Relaxed surfaces of TiTa3C4 (Pm-3m)

Miller indices refer to the conventional cell with roughly a = 4.4 Å. A slab's termination, or an adsorbate's site, needn't be the most stable one. Unless it was free, the lattice is the bulk crystal's, which may come from another functional.

A (100) slab (12 C, 9 Ta and 3 Ti atoms), relaxed in r2SCAN with the first 8 atoms held:
24
Lattice="4.4331 0 0 0 4.4331 0 0 0 25.9829" pbc="T T F"
C 0 0 11.883
Ta 2.217 0 11.883
Ta 0 2.217 11.883
C 2.217 2.217 11.883
Ti 0 0 14.1
C 2.217 0 14.1
C 0 2.217 14.1
Ta 2.217 2.217 14.1
C 0 0 7.427
C 2.217 2.217 7.378
Ta 2.217 0 7.589
Ta 0 2.217 7.589
Ti 0 0 9.705
C 2.217 0 9.653
C 0 2.217 9.653
Ta 2.217 2.217 9.692
C 0 0 16.326
Ta 2.217 0 16.294
Ta 0 2.217 16.294
C 2.217 2.217 16.333
Ti 0 0 18.425
Ta 2.217 2.217 18.413
C 2.217 0 18.567
C 0 2.217 18.567
